Relaxed point defects in LaBa2Fe3O8 (P4/mmm)

Each is one defect in a periodic cell, named by the atoms that it adds and removes. Nearby atoms may have rearranged, and its site needn't be the most stable one. Unless it was free, the lattice is the bulk crystal's, which may come from another functional.

One interstitial O atom (Ba4Fe6La2O17), relaxed in r2SCAN+U with the lattice free:
29
Lattice="-3.9646 3.9646 0 -7.9292 0 0 19.8231 0 11.9446" pbc="T T T"
O -7.911 1.91 0.013
O -3.946 2.02 0.013
O -9.948 3.947 0.013
Fe -7.911 3.947 0.009
O -5.873 3.947 0.013
Fe -3.946 3.947 0.038
Ba -5.929 1.965 1.992
Ba -1.964 1.965 1.992
O -7.911 3.947 2.017
O -3.946 3.947 2.183
Fe 0.018 3.947 3.892
Fe -3.946 3.947 4.084
O 3.983 1.883 4.355
O 0.018 2.046 4.355
O -1.882 3.947 4.355
O 1.919 3.947 4.355
La 2.001 1.965 5.948
La 5.965 1.965 5.948
O 3.983 3.947 6.051
O 3.983 1.824 7.638
O 7.948 2.106 7.638
O 1.86 3.947 7.638
O 6.106 3.947 7.638
Fe 3.983 3.947 7.936
Fe 7.948 3.947 8.03
O 11.912 3.947 9.825
O 7.948 3.947 9.889
Ba 9.93 1.965 10.001
Ba 13.895 1.965 10.001
